Relaxed crystal structures

Ir2P2SeS (P21), relaxed in r2SCAN:
{"group": "P2_1", "cell": {"a": 5.751, "b": 5.752, "c": 5.753, "beta": 90.62}, "sites": [["Ir", "2a", 0.9875, 0.99, 0.7434], ["Ir", "2a", 0.4918, 0.511, 0.7644], ["P", "2a", 0.3842, 0.3844, 0.1326], ["P", "2a", 0.8891, 0.111, 0.359], ["Se", "2a", 0.6145, 0.6137, 0.3647], ["S", "2a", 0.1106, 0.8887, 0.139]]}
